Relaxed point defects in In2GaAlAs4 (R3m)

Each is one defect in a periodic cell, named by the atoms that it adds and removes. Nearby atoms may have rearranged, and its site needn't be the most stable one. Unless it was free, the lattice is the bulk crystal's, which may come from another functional.

One interstitial As atom (Al7As29Ga7In14, charge +2, atomic moments summing to 0.5 μB), relaxed in r2SCAN+rVV10:
57
Lattice="-10.3653 -3.5907 0 -8.2923 7.1813 0 -2.0731 -1.1969 -13.6033" pbc="T T T"
As -12.497 4.701 -11.358
As -12.352 2.224 -11.086
As -8.195 2.314 -11.057
As -6.334 -1.157 -10.997
As -14.571 -1.15 -11.038
As -10.479 -1.12 -11.046
As -16.652 2.381 -11.038
As -10.259 6.018 -10.995
In -16.611 0.019 -9.967
In -10.183 3.516 -9.961
In -10.265 -3.456 -9.944
In -8.476 0.022 -9.906
In -4.151 0.114 -9.947
In -14.616 3.465 -9.924
In -12.537 -0.126 -9.841
As -10.36 -3.592 -7.351
As -4.137 -0.014 -7.358
As -10.354 3.572 -7.366
As -6.22 3.581 -7.367
As -12.444 -0.005 -7.28
As -8.29 -0.014 -7.328
As -14.508 3.573 -7.339
Ga -12.426 -2.403 -6.59
Ga -8.288 -2.393 -6.591
Ga -14.529 1.199 -6.581
Ga -10.344 1.207 -6.585
Ga -6.197 1.204 -6.619
Ga -12.419 4.787 -6.631
Ga -8.278 4.793 -6.615
As -12.434 -2.4 -4.153
As -8.289 -2.398 -4.152
As -6.207 1.187 -4.179
As -12.436 4.782 -4.179
As -8.289 4.787 -4.172
As -14.521 1.194 -4.149
As -10.362 1.197 -4.147
Al -12.442 2.396 -3.456
Al -8.27 2.395 -3.471
Al -10.36 5.982 -3.452
Al -10.36 -1.193 -3.442
Al -6.211 -1.195 -3.448
Al -16.585 2.397 -3.435
Al -4.138 2.394 -3.449
As -10.369 -1.171 -1.005
As -6.231 -1.186 -1.005
As -16.569 2.412 -1.001
As -12.462 2.401 -1.021
As -8.239 2.398 -1.044
As -4.13 2.428 -1.015
As -10.365 6.004 -1.002
In -10.342 3.553 -0.166
In -10.327 -3.551 -0.061
In -12.426 0.029 -0.051
In -8.295 0.03 -0.071
In -4.181 0.052 -0.079
In -14.5 3.623 -0.051
In -6.199 3.621 -0.067

One interstitial As atom (Al7As29Ga7In14, charge -2, atomic moments summing to 0.5 μB), loosely relaxed in r2SCAN+rVV10:
57
Lattice="-10.3653 -3.5907 0 -8.2923 7.1813 0 -2.0731 -1.1969 -13.6033" pbc="T T T"
In -14.534 -1.166 -13.583
In -6.198 -1.225 -13.6
In -12.48 2.423 -13.599
In -10.47 -1.165 -13.462
In -10.361 5.891 -13.493
In -8.308 2.383 -13.375
As -6.304 -1.175 -10.97
As -14.64 -1.067 -10.982
As -16.722 2.394 -11.04
As -12.534 2.437 -10.971
As -10.45 -1.167 -10.862
As -10.461 6.006 -10.892
As -8.672 2.578 -10.776
In -4.235 0.143 -10.055
In -10.441 -3.578 -9.954
In -16.783 0.022 -10.002
In -12.534 0.07 -9.953
In -8.348 0.128 -10.01
In -14.678 3.566 -10.022
In -10.997 3.905 -9.44
As -8.195 -0.2 -7.366
As -4.245 0.122 -7.422
As -14.698 3.506 -7.391
As -6.068 3.594 -7.376
Ga -12.569 4.81 -7.423
As -10.474 -3.661 -7.311
As -12.358 -0.002 -7.32
As -9.712 3.173 -7.215
Ga -8.389 -2.521 -6.557
Ga -12.522 -2.4 -6.585
Ga -14.406 1.185 -6.575
Ga -6.265 1.231 -6.601
Ga -10.165 0.899 -6.443
Ga -8.015 4.768 -6.446
As -11.349 4.108 -5.442
As -12.524 -2.452 -4.118
As -8.396 -2.456 -4.09
As -14.444 1.216 -4.126
As -6.265 1.283 -4.143
As -10.304 1.029 -4.005
As -8.21 4.805 -4.017
Al -12.334 2.503 -3.616
Al -10.475 5.866 -3.564
Al -10.436 -1.322 -3.282
Al -6.512 -1.034 -3.342
Al -16.502 2.359 -3.303
Al -8.3 2.402 -3.33
Al -4.163 2.417 -3.347
As -12.756 4.949 -3.291
As -12.403 2.352 -1.073
As -10.333 5.991 -1.031
As -6.325 -1.128 -0.886
As -16.554 2.347 -0.88
As -8.292 2.404 -0.883
As -4.197 2.397 -0.897
As -10.407 -1.279 -0.845
In -14.455 3.6 -0.057

One interstitial Ga atom (Al7As28Ga8In14, charge +3), relaxed in r2SCAN+rVV10:
57
Lattice="-10.3653 -3.5907 0 -8.2923 7.1813 0 -2.0731 -1.1969 -13.6033" pbc="T T T"
In -8.278 2.425 -13.599
Ga -14.523 1.236 -11.88
As -14.542 -1.118 -11.058
As -10.307 -1.21 -11.007
As -6.221 -1.088 -11.01
As -16.572 2.401 -11.031
As -12.443 2.383 -11.018
As -8.381 2.389 -10.999
As -10.358 6.039 -11.042
In -10.433 -3.525 -9.921
In -16.72 -0.024 -9.925
In -12.334 -0.043 -9.925
In -8.303 0.037 -9.936
In -4.122 -0.041 -9.926
In -14.494 3.747 -9.939
In -10.324 3.713 -9.947
As -10.388 3.6 -7.352
As -10.353 -3.593 -7.336
As -12.445 0.004 -7.335
As -8.308 0.016 -7.339
As -4.15 0.031 -7.333
As -14.51 3.602 -7.345
As -6.218 3.606 -7.333
Ga -12.422 -2.37 -6.596
Ga -8.277 -2.361 -6.605
Ga -14.5 1.229 -6.603
Ga -10.373 1.225 -6.595
Ga -6.234 1.227 -6.608
Ga -12.438 4.811 -6.597
Ga -8.298 4.799 -6.605
As -12.432 -2.375 -4.154
As -8.286 -2.381 -4.162
As -6.222 1.215 -4.172
As -8.3 4.797 -4.161
As -14.509 1.214 -4.142
As -10.372 1.222 -4.133
As -12.444 4.815 -4.136
Al -10.353 -1.179 -3.459
Al -16.591 2.413 -3.464
Al -12.44 2.428 -3.454
Al -8.28 2.416 -3.451
Al -4.147 2.406 -3.46
Al -10.356 6.012 -3.45
Al -6.227 -1.163 -3.448
As -10.291 -1.183 -1.024
As -6.211 -1.114 -1.009
As -16.621 2.37 -1.025
As -8.233 2.391 -1.014
As -4.2 2.393 -1.023
As -10.371 6.062 -1.009
As -12.431 2.418 -0.874
In -10.348 -3.553 -0.06
In -12.431 -0.129 -0.145
In -14.645 3.698 -0.125
In -10.215 3.694 -0.111
In -8.278 0.043 -0.002
In -4.137 0.034 -0.009

One interstitial Ga atom (Al7As28Ga8In14, charge +1), relaxed in r2SCAN+rVV10:
57
Lattice="-10.3653 -3.5907 0 -8.2923 7.1813 0 -2.0731 -1.1969 -13.6033" pbc="T T T"
In -16.591 2.404 -13.253
As -14.509 -1.202 -11.019
As -10.374 -1.207 -11.024
As -6.224 -1.201 -11.031
As -12.446 2.388 -11.035
As -8.29 2.379 -11.017
As -10.372 5.971 -11.021
As -16.592 2.394 -10.722
In -12.437 0.012 -10.054
In -8.294 -0.012 -10.056
In -4.148 0 -10.05
In -10.363 3.581 -10.06
In -10.443 -3.551 -9.98
In -16.581 -0.072 -9.991
In -14.442 3.635 -9.989
As -10.392 -3.597 -7.373
As -12.43 -0.011 -7.427
As -8.287 -0.01 -7.429
As -4.148 -0.007 -7.418
As -14.497 3.591 -7.378
As -10.366 3.572 -7.435
As -6.219 3.568 -7.379
Ga -8.295 -2.385 -6.675
Ga -14.49 1.197 -6.676
Ga -10.349 1.198 -6.684
Ga -6.212 1.191 -6.662
Ga -12.414 4.797 -6.662
Ga -8.298 4.784 -6.667
Ga -12.449 -2.376 -6.643
As -12.455 -2.382 -4.194
As -8.327 -2.391 -4.214
As -14.49 1.167 -4.214
As -10.297 1.16 -4.225
As -6.226 1.233 -4.207
As -12.395 4.795 -4.201
As -8.343 4.765 -4.205
Al -10.383 -1.202 -3.456
Al -6.221 -1.115 -3.48
Al -16.651 2.346 -3.487
Al -12.33 2.341 -3.494
Al -10.357 6.012 -3.458
Al -8.282 2.393 -3.446
Al -4.139 2.389 -3.444
Ga -14.492 3.582 -2.464
As -10.385 -1.166 -1.02
As -6.216 -1.233 -0.984
As -16.564 2.415 -0.978
As -12.478 2.407 -0.984
As -8.283 2.387 -1.011
As -4.171 2.375 -1.012
As -10.337 5.987 -1.023
In -10.368 -3.543 -0.024
In -12.473 -0.015 -0.022
In -8.303 0.002 -0.027
In -4.115 -0.011 -0.034
In -10.353 3.605 -0.042
In -6.219 3.595 -0.016

One interstitial Al atom (Al8As28Ga7In14, charge +3), relaxed in r2SCAN+rVV10:
57
Lattice="-10.3653 -3.5907 0 -8.2923 7.1813 0 -2.0731 -1.1969 -13.6033" pbc="T T T"
In -12.378 -4.7 -13.513
In -14.497 -1.265 -13.504
In -10.444 -1.165 -13.502
In -6.211 -1.023 -13.513
In -16.74 2.317 -13.5
In -12.29 2.315 -13.501
In -8.294 2.409 -13.55
As -8.298 2.386 -10.969
As -14.514 -1.167 -10.938
As -10.343 -1.232 -10.938
As -6.222 -1.201 -10.946
As -16.596 2.384 -10.938
As -12.445 2.37 -10.937
As -10.401 5.967 -10.943
In -10.388 -3.617 -9.982
In -16.608 0 -9.98
In -12.408 -0.015 -9.981
In -8.285 0.014 -9.989
In -4.157 0.028 -9.994
In -14.513 3.591 -10.012
In -10.362 3.574 -9.995
As -10.365 -3.607 -7.371
As -12.437 -0.019 -7.37
As -8.295 -0.005 -7.376
As -4.151 0.016 -7.368
As -14.527 3.572 -7.383
As -10.348 3.57 -7.371
As -6.224 3.583 -7.371
Ga -12.43 4.795 -6.81
Ga -12.415 -2.391 -6.634
Ga -8.294 -2.377 -6.65
Ga -14.502 1.189 -6.646
Ga -10.364 1.188 -6.634
Ga -6.232 1.211 -6.633
Ga -8.277 4.799 -6.629
As -12.439 -2.379 -4.175
As -8.314 -2.409 -4.189
As -14.534 1.187 -4.187
As -10.349 1.184 -4.177
As -6.217 1.213 -4.176
As -12.442 4.784 -4.18
As -8.276 4.767 -4.174
Al -10.363 -1.193 -3.462
Al -6.3 -1.152 -3.49
Al -12.441 2.306 -3.489
Al -16.586 2.4 -3.458
Al -8.29 2.389 -3.453
Al -4.14 2.399 -3.46
Al -10.28 6.029 -3.483
Al -12.441 4.794 -1.68
As -10.371 -1.178 -1.012
As -6.202 -1.213 -0.99
As -8.221 2.343 -1.012
As -16.675 2.368 -1.016
As -12.451 2.431 -0.995
As -4.142 2.488 -1.019
As -10.374 5.963 -0.982

One interstitial In atom (Al7As28Ga7In15, charge +3), relaxed in r2SCAN+rVV10:
57
Lattice="-10.3653 -3.5907 0 -8.2923 7.1813 0 -2.0731 -1.1969 -13.6033" pbc="T T T"
In -16.582 2.41 -13.597
In -12.432 4.786 -11.909
As -10.347 -1.192 -11.031
As -6.292 -1.19 -10.994
As -14.53 -1.145 -11.009
As -16.635 2.341 -11.001
As -12.449 2.322 -11
As -8.241 2.38 -11.007
As -10.293 6.017 -10.977
In -10.231 -3.494 -9.909
In -12.424 -0.152 -9.908
In -16.586 -0.001 -9.931
In -8.408 0.086 -9.899
In -4.145 0.115 -9.93
In -14.621 3.521 -9.918
In -10.259 3.541 -9.916
As -10.379 -3.608 -7.326
As -12.438 -0.003 -7.325
As -8.281 -0.022 -7.32
As -4.147 -0.017 -7.337
As -14.514 3.575 -7.328
As -10.371 3.572 -7.327
As -6.226 3.574 -7.339
Ga -12.441 -2.392 -6.593
Ga -8.293 -2.404 -6.593
Ga -14.522 1.195 -6.604
Ga -10.349 1.196 -6.589
Ga -6.201 1.202 -6.596
Ga -12.434 4.79 -6.603
Ga -8.288 4.781 -6.6
As -8.297 -2.404 -4.153
As -14.516 1.19 -4.168
As -6.214 1.184 -4.155
As -12.443 -2.39 -4.139
As -10.365 1.195 -4.149
As -12.443 4.776 -4.148
As -8.289 4.779 -4.144
Al -10.356 -1.19 -3.452
Al -6.225 -1.2 -3.459
Al -16.573 2.395 -3.45
Al -12.444 2.381 -3.457
Al -8.282 2.384 -3.457
Al -10.363 5.985 -3.515
Al -4.156 2.402 -3.448
As -6.27 -1.237 -1.022
As -10.379 -1.116 -1.014
As -16.536 2.377 -1.013
As -12.506 2.375 -1.02
As -8.223 2.386 -1.021
As -4.152 2.466 -1.011
As -10.367 6 -0.975
In -10.214 -3.479 -0.118
In -4.298 0.097 -0.131
In -10.367 3.433 -0.149
In -12.445 0.016 -0.005
In -8.283 0.022 -0.045
In -6.217 3.62 0

One interstitial In atom (Al7As28Ga7In15, charge +1), relaxed in r2SCAN+rVV10:
57
Lattice="-10.3653 -3.5907 0 -8.2923 7.1813 0 -2.0731 -1.1969 -13.6033" pbc="T T T"
In -10.34 -1.304 -13.556
In -14.454 -1.106 -13.532
In -2.198 -1.086 -13.533
In -8.3 2.445 -13.529
In -14.504 3.574 -12.698
As -10.369 -1.197 -10.961
As -6.209 -1.192 -11.009
As -16.594 2.385 -11
As -12.44 2.367 -11.011
As -14.525 -1.195 -10.944
As -8.29 2.386 -10.945
As -10.361 5.987 -10.949
In -10.357 -3.579 -9.982
In -16.589 0.021 -9.975
In -12.44 -0.006 -9.976
In -8.278 -0.014 -9.994
In -4.145 0.004 -9.988
In -10.381 3.588 -10.008
In -14.503 3.596 -9.753
As -10.369 -3.602 -7.362
As -12.442 -0.008 -7.354
As -8.295 -0.008 -7.368
As -4.138 -0.017 -7.372
As -10.379 3.571 -7.386
As -6.212 3.577 -7.361
As -14.51 3.604 -7.189
Ga -12.437 -2.392 -6.605
Ga -8.327 -2.365 -6.575
Ga -14.507 1.187 -6.587
Ga -10.361 1.202 -6.615
Ga -6.195 1.186 -6.633
Ga -12.388 4.814 -6.568
Ga -8.299 4.777 -6.645
As -10.359 1.194 -4.156
As -6.196 1.176 -4.185
As -8.319 4.76 -4.199
As -12.446 -2.392 -4.143
As -8.321 -2.393 -4.13
As -14.522 1.215 -4.141
As -12.426 4.792 -4.125
Al -16.632 2.383 -3.478
Al -8.258 2.375 -3.49
Al -4.149 2.419 -3.465
Al -10.381 -1.185 -3.409
Al -6.228 -1.206 -3.424
Al -12.424 2.4 -3.419
Al -10.35 5.992 -3.406
As -8.039 2.209 -1.072
As -16.891 2.353 -1.055
As -6.209 -1.272 -0.982
As -10.393 -1.146 -0.974
As -12.398 2.439 -0.973
As -4.126 2.651 -1.04
As -10.377 5.972 -0.959
In -4.178 0.292 -0.139
In -14.769 3.377 -0.128
In -10.044 3.433 -0.134

One interstitial In atom (Al7As28Ga7In15, charge +2, atomic moments summing to 0.6 μB), relaxed in r2SCAN+rVV10:
57
Lattice="-10.3653 -3.5907 0 -8.2923 7.1813 0 -2.0731 -1.1969 -13.6033" pbc="T T T"
In -10.35 -1.318 -13.538
In -14.433 -1.103 -13.516
In -2.186 -1.098 -13.525
In -8.307 2.417 -13.526
In -14.515 3.583 -12.705
As -10.388 -1.168 -10.956
As -6.208 -1.212 -11.028
As -16.588 2.398 -11.015
As -12.464 2.382 -11.026
As -14.542 -1.227 -10.939
As -8.293 2.38 -10.944
As -10.324 5.974 -10.949
In -10.348 -3.543 -9.974
In -16.587 0.018 -9.974
In -12.481 -0.003 -9.976
In -8.285 -0.017 -9.993
In -4.114 -0.032 -9.99
In -10.381 3.584 -10.003
In -14.511 3.602 -9.742
As -10.361 -3.604 -7.358
As -12.442 -0.009 -7.358
As -8.29 -0.009 -7.37
As -4.141 -0.022 -7.377
As -10.377 3.565 -7.385
As -6.218 3.582 -7.357
As -14.512 3.596 -7.19
Ga -12.434 -2.398 -6.618
Ga -8.324 -2.359 -6.572
Ga -14.504 1.178 -6.59
Ga -10.363 1.199 -6.616
Ga -6.198 1.186 -6.638
Ga -12.385 4.812 -6.581
Ga -8.303 4.781 -6.641
As -12.441 -2.396 -4.151
As -10.366 1.194 -4.153
As -6.196 1.176 -4.183
As -8.318 4.768 -4.188
As -8.308 -2.386 -4.121
As -14.514 1.219 -4.141
As -12.427 4.791 -4.134
Al -16.62 2.388 -3.488
Al -8.264 2.378 -3.5
Al -4.143 2.415 -3.484
Al -10.378 -1.185 -3.417
Al -6.209 -1.205 -3.422
Al -12.424 2.41 -3.42
Al -10.362 5.99 -3.413
As -8.065 2.196 -1.073
As -16.885 2.328 -1.059
As -4.109 2.676 -1.056
As -6.182 -1.261 -0.952
As -10.39 -1.162 -0.977
As -12.418 2.458 -0.951
As -10.393 5.97 -0.943
In -4.16 0.333 -0.137
In -14.798 3.386 -0.123
In -10.045 3.439 -0.133

As in place of one In atom (Al7As29Ga7In13, charge +1, atomic moments summing to 0.6 μB), loosely relaxed in r2SCAN+rVV10:
56
Lattice="-10.3653 -3.5907 0 -8.2923 7.1813 0 -2.0731 -1.1969 -13.6033" pbc="T T T"
In -14.509 -1.205 -13.602
In -8.285 2.397 -13.59
As -14.555 -1.271 -10.988
As -6.218 -1.32 -10.981
As -10.41 -1.132 -10.989
As -12.522 2.425 -11.015
As -8.268 2.357 -10.973
As -16.534 2.458 -10.988
As -10.297 5.944 -10.989
In -10.352 -3.514 -9.983
In -4.097 -0.077 -9.986
In -16.572 0.029 -9.993
In -12.525 0.005 -9.989
In -8.291 -0.038 -9.969
As -14.498 3.585 -10.037
In -10.363 3.56 -9.994
As -10.377 -3.593 -7.365
As -12.446 0 -7.37
As -8.294 -0.007 -7.355
As -4.146 -0.01 -7.367
As -10.365 3.579 -7.37
As -6.223 3.584 -7.372
As -14.52 3.604 -7.338
Ga -12.44 -2.378 -6.609
Ga -8.315 -2.376 -6.595
Ga -14.513 1.191 -6.607
Ga -10.362 1.206 -6.606
Ga -6.211 1.204 -6.609
Ga -12.413 4.805 -6.601
Ga -8.283 4.795 -6.612
As -12.442 -2.397 -4.156
As -10.368 1.188 -4.152
As -6.224 1.193 -4.153
As -8.292 4.784 -4.155
As -8.296 -2.405 -4.143
As -14.518 1.191 -4.148
As -12.444 4.778 -4.145
Al -10.367 -1.199 -3.414
Al -6.222 -1.195 -3.424
Al -16.581 2.391 -3.404
Al -12.439 2.387 -3.42
Al -8.295 2.397 -3.416
Al -4.147 2.384 -3.411
Al -10.361 5.987 -3.431
As -10.365 -1.196 -0.975
As -6.243 -1.182 -0.983
As -16.575 2.387 -0.957
As -12.445 2.375 -0.978
As -8.289 2.406 -0.97
As -4.15 2.384 -0.962
As -10.346 5.999 -0.991
In -10.379 3.61 -0.058
In -10.346 -3.578 -0.003
In -8.306 0.024 -0.001
In -4.143 -0.026 -0.041
In -14.493 3.615 -0.03

In in place of one As atom (Al7As27Ga7In15, charge -2), loosely relaxed in r2SCAN+rVV10:
56
Lattice="-10.3653 -3.5907 0 -8.2923 7.1813 0 -2.0731 -1.1969 -13.6033" pbc="T T T"
In -12.428 -4.763 -13.563
In -14.532 -1.166 -13.551
In -10.358 -1.197 -13.58
In -8.291 2.408 -13.582
As -16.607 2.381 -11.067
As -12.437 2.377 -11.061
As -10.371 -1.207 -10.969
As -6.225 -1.204 -11.025
As -8.304 2.393 -10.969
As -10.367 5.992 -10.956
As -14.52 -1.191 -10.945
In -10.337 -3.599 -9.977
In -16.595 0.035 -9.982
In -12.431 0.03 -9.98
In -8.278 -0.007 -9.995
In -4.172 -0.005 -9.981
In -14.521 3.571 -10.044
In -10.4 3.587 -9.997
As -12.396 -0.046 -7.351
As -8.372 0.009 -7.363
As -4.132 0.04 -7.351
As -6.203 3.513 -7.356
In -14.508 3.578 -7.364
As -10.347 3.646 -7.365
As -10.385 -3.621 -7.349
Ga -6.259 1.16 -6.658
Ga -8.244 4.765 -6.653
Ga -12.412 -2.394 -6.634
Ga -8.318 -2.365 -6.613
Ga -14.48 1.154 -6.635
Ga -10.376 1.27 -6.64
Ga -12.421 4.849 -6.603
As -12.435 -2.396 -4.152
As -10.374 1.202 -4.164
As -6.218 1.173 -4.18
As -8.293 4.775 -4.177
As -8.34 -2.374 -4.116
As -14.512 1.152 -4.144
As -12.404 4.812 -4.111
Al -16.582 2.391 -3.452
Al -10.378 -1.18 -3.375
Al -6.225 -1.208 -3.416
Al -12.451 2.401 -3.427
Al -8.278 2.384 -3.441
Al -4.148 2.391 -3.406
Al -10.345 5.994 -3.385
As -6.216 -1.192 -0.976
As -16.622 2.384 -1.012
As -12.44 2.397 -0.986
As -8.26 2.372 -1.007
As -4.149 2.408 -0.974
As -10.346 5.999 -0.952
As -10.393 -1.171 -0.933
In -4.141 0.03 -0.001
In -14.544 3.58 -0.047
In -10.329 3.58 -0.043

As in place of one In atom (Al16As65Ga16In31, charge +2), relaxed in r2SCAN+rVV10:
128
Lattice="-16.5846 0 0 -8.2923 -14.3626 0 -8.2923 4.7875 13.6033" pbc="T T T"
In -12.452 -14.356 0.001
In -8.293 -14.352 -0.001
In -10.36 -10.757 -0.001
In -6.221 -10.749 0.001
In -8.289 -7.162 0.001
In -14.497 -3.58 -0.001
In -10.359 -3.584 0
In -6.231 -3.579 0.001
In -2.084 -3.573 0
As -22.762 -10.772 2.616
As -10.394 -10.786 2.615
As -20.737 -7.157 2.596
As -12.415 -7.188 2.594
As -8.283 -7.187 2.611
As -18.639 -3.604 2.614
As -14.53 -3.624 2.613
As -10.375 -3.597 2.61
As -6.222 -3.58 2.611
As -16.587 -0.002 2.611
As -12.438 0.032 2.612
As -8.313 -0.018 2.598
As -4.173 0.04 2.615
As -18.567 -10.709 2.681
As -14.612 -10.723 2.679
As -16.576 -7.281 2.678
In -24.874 -9.581 3.586
As -16.585 -9.566 3.564
In -20.74 -9.509 3.632
In -12.429 -9.544 3.628
In -22.816 -5.967 3.598
In -18.693 -5.991 3.63
In -14.449 -6.01 3.63
In -10.345 -5.985 3.598
In -20.735 -2.387 3.589
In -16.578 -2.392 3.605
In -12.441 -2.394 3.588
In -8.304 -2.413 3.599
In -18.66 1.185 3.605
In -14.525 1.202 3.605
In -10.347 1.174 3.628
In -6.278 1.161 3.631
As -16.586 -9.582 6.121
As -24.876 -9.586 6.218
As -20.755 -9.579 6.244
As -12.414 -9.589 6.241
As -22.807 -5.982 6.224
As -18.662 -5.961 6.241
As -14.5 -5.967 6.241
As -10.36 -5.989 6.224
As -20.728 -2.393 6.22
As -16.582 -2.393 6.229
As -12.444 -2.396 6.22
As -8.297 -2.404 6.225
As -18.657 1.188 6.23
As -14.518 1.193 6.23
As -10.388 1.175 6.241
As -6.209 1.171 6.242
Ga -26.926 -8.374 6.994
Ga -22.828 -8.367 6.994
Ga -14.454 -8.353 6.955
Ga -18.713 -8.346 6.957
Ga -24.878 -4.793 6.992
Ga -20.751 -4.776 6.994
Ga -16.579 -4.773 7
Ga -12.413 -4.78 6.995
Ga -22.807 -1.229 6.995
Ga -18.657 -1.203 6.994
Ga -14.51 -1.199 6.995
Ga -10.369 -1.226 6.994
Ga -8.297 2.319 6.957
Ga -20.717 2.377 7
Ga -16.587 2.39 6.995
Ga -12.457 2.384 7.001
As -22.808 -8.383 9.45
As -18.647 -8.385 9.429
As -14.52 -8.391 9.427
As -24.878 -4.791 9.45
As -18.655 -1.203 9.448
As -14.513 -1.198 9.448
As -16.588 2.388 9.449
As -8.297 2.406 9.428
As -26.95 -8.387 9.45
As -20.727 -4.787 9.45
As -16.58 -4.794 9.45
As -12.439 -4.787 9.451
As -22.8 -1.202 9.45
As -10.374 -1.198 9.45
As -20.734 2.386 9.451
As -12.443 2.395 9.452
Al -18.668 -10.775 10.186
Al -24.88 -7.183 10.176
Al -20.743 -7.178 10.19
Al -16.581 -7.183 10.186
Al -12.428 -7.179 10.19
Al -22.806 -3.598 10.175
Al -18.652 -3.592 10.184
Al -14.511 -3.589 10.184
Al -10.363 -3.594 10.176
Al -20.724 -0.01 10.183
Al -16.585 -0.005 10.185
Al -12.447 0 10.184
Al -8.294 -0.019 10.184
Al -18.658 3.58 10.184
Al -14.521 3.585 10.185
Al -6.216 3.582 10.184
As -24.882 -7.187 12.621
As -16.579 -7.171 12.627
As -26.966 -3.559 12.621
As -22.785 -3.564 12.619
As -18.643 -3.583 12.62
As -14.514 -3.576 12.621
As -24.877 0.014 12.648
As -20.725 0.016 12.619
As -16.585 0.012 12.621
As -12.443 0.03 12.62
As -22.805 3.603 12.624
As -18.667 3.595 12.621
As -14.514 3.601 12.621
As -10.37 3.611 12.626
As -29.012 -7.161 12.653
As -20.741 -7.162 12.654
In -29.021 -9.567 13.6
In -26.917 -5.945 13.579
In -22.842 -5.95 13.573
In -24.875 -2.414 13.573
In -20.703 -2.374 13.584
In -12.46 -2.359 13.586
In -16.593 4.777 13.587

As in place of one Ga atom (Al16As65Ga15In32, charge +2), relaxed in r2SCAN+rVV10:
128
Lattice="-16.5846 0 0 -8.2923 -14.3626 0 -8.2923 4.7875 13.6033" pbc="T T T"
In -24.876 -14.353 0.009
In -20.738 -14.354 0.009
In -16.584 -14.357 0.003
In -18.674 -10.768 0.019
In -14.497 -10.771 0.019
In -10.359 -10.765 0.009
In -6.228 -10.763 0.009
In -16.582 -7.158 0.019
In -12.436 -7.171 0.007
In -4.146 -7.17 0.009
In -18.654 -3.576 0.01
In -14.509 -3.574 0.01
In -4.137 0.004 0.009
As -22.804 -10.772 2.621
As -18.658 -10.76 2.629
As -14.514 -10.765 2.628
As -10.369 -10.774 2.621
As -20.722 -7.18 2.641
As -16.582 -7.182 2.63
As -12.444 -7.181 2.638
As -8.291 -7.202 2.605
As -18.648 -3.589 2.621
As -14.515 -3.587 2.621
As -10.387 -3.567 2.604
As -6.195 -3.57 2.604
As -16.584 0.003 2.619
As -12.442 0.014 2.62
As -8.293 0.025 2.635
As -4.141 0.009 2.62
In -22.823 -5.966 3.525
In -10.346 -5.965 3.52
In -8.291 -2.404 3.521
In -24.88 -9.593 3.588
In -20.741 -9.579 3.598
In -16.585 -9.572 3.608
In -12.434 -9.58 3.595
In -18.649 -5.973 3.6
In -14.517 -5.972 3.599
In -20.707 -2.379 3.587
In -16.583 -2.384 3.598
In -12.46 -2.374 3.587
In -18.65 1.197 3.597
In -14.52 1.199 3.597
In -10.38 1.208 3.597
In -6.204 1.203 3.597
As -24.879 -9.609 6.221
As -20.734 -9.563 6.229
As -16.586 -9.573 6.238
As -12.441 -9.565 6.228
As -22.791 -5.998 6.213
As -18.667 -5.987 6.233
As -14.502 -5.988 6.231
As -10.383 -5.999 6.209
As -20.703 -2.381 6.22
As -16.581 -2.393 6.227
As -12.461 -2.379 6.22
As -8.287 -2.362 6.205
As -18.657 1.193 6.227
As -14.513 1.197 6.227
As -10.359 1.198 6.228
As -6.228 1.196 6.228
Ga -26.924 -8.446 7.029
Ga -22.835 -8.447 7.03
Ga -18.656 -8.379 7.008
Ga -14.514 -8.378 7.009
As -24.878 -4.78 6.998
Ga -16.581 -4.779 7.002
Ga -20.685 -4.734 7.032
Ga -12.479 -4.734 7.029
Ga -22.726 -1.186 7.031
Ga -18.632 -1.189 7.005
Ga -14.529 -1.184 7.004
Ga -10.433 -1.185 7.027
Ga -20.717 2.386 7.004
Ga -16.586 2.365 7.004
Ga -12.451 2.389 7.004
Ga -8.292 2.398 7.008
As -26.965 -8.397 9.469
As -22.794 -8.397 9.471
As -18.655 -8.387 9.46
As -14.515 -8.384 9.46
As -24.877 -4.798 9.482
As -20.716 -4.8 9.472
As -16.584 -4.798 9.458
As -12.453 -4.797 9.47
As -22.798 -1.188 9.47
As -18.654 -1.202 9.458
As -14.512 -1.199 9.457
As -10.367 -1.185 9.467
As -20.736 2.39 9.458
As -16.586 2.384 9.457
As -12.435 2.392 9.458
As -8.292 2.392 9.459
Al -24.88 -7.263 10.204
Al -20.717 -7.199 10.21
Al -16.586 -7.189 10.204
Al -12.454 -7.195 10.21
Al -22.744 -3.564 10.203
Al -18.64 -3.589 10.206
Al -14.528 -3.586 10.204
Al -10.426 -3.561 10.202
Al -20.713 0.002 10.205
Al -16.584 -0.007 10.197
Al -12.453 0.004 10.205
Al -8.291 0.01 10.209
Al -18.659 3.564 10.205
Al -14.513 3.563 10.206
Al -10.364 3.584 10.203
Al -6.221 3.586 10.203
As -29.028 -7.17 12.64
As -20.726 -7.175 12.64
As -16.585 -7.173 12.636
As -24.878 -7.147 12.635
As -26.931 -3.589 12.635
As -22.817 -3.591 12.636
As -18.66 -3.584 12.639
As -14.504 -3.582 12.637
As -24.872 0.013 12.639
As -20.734 0.009 12.638
As -16.582 0.011 12.632
As -12.428 0.009 12.638
As -22.804 3.602 12.635
As -18.66 3.609 12.637
As -14.508 3.607 12.639
As -10.361 3.6 12.636
In -16.583 -2.384 13.588
In -18.656 1.208 13.586
In -14.508 1.205 13.586
